Relaxed structures: I4/mmm In(101) on P63/mmc Ti(0001)

7 cells of In(101) on 9 of Ti(0001), with [12-1] along [11-20]; the film is strained by +0.5% and −0.2% in the plane and −0.1% along its normal. The learned potential PET-MAD placed the film on the substrate, for up to three pairs of terminations. DFT then relaxed up to 6 Å on each side of the interface, with the rest of the substrate held and the rest of the film rigid, and the same atoms of each slab alone.

The strained slab of I4/mmm In(101) alone (In35), relaxed in r2SCAN+rVV10:
35
Lattice="8.79 0 0 -4.395 7.6124 0 0 0 24" pbc="T T F"
In 7.337 0.85 6.688
In 4.198 1.938 6.687
In 1.059 3.026 6.688
In -2.08 4.112 6.687
In 3.572 5.2 6.688
In 0.432 6.287 6.685
In -2.708 7.376 6.689
In 5.313 0.6 9.355
In 2.175 1.69 9.357
In -0.965 2.775 9.355
In 4.687 3.863 9.356
In 1.547 4.953 9.356
In -1.592 6.037 9.355
In 4.059 7.127 9.356
In 3.39 0.297 11.99
In 0.251 1.385 11.99
In 5.901 2.472 11.99
In 2.762 3.56 11.99
In -0.377 4.647 11.99
In 5.274 5.735 11.99
In 2.134 6.822 11.99
In 7.144 1.032 14.615
In 4.005 2.119 14.615
In 0.865 3.207 14.615
In -2.274 4.294 14.615
In 3.377 5.382 14.615
In 0.237 6.469 14.615
In -2.902 7.557 14.615
In 5.252 0.686 17.317
In 2.112 1.774 17.317
In -1.027 2.861 17.317
In 4.624 3.949 17.317
In 1.484 5.037 17.317
In -1.655 6.124 17.317
In 3.996 7.211 17.317
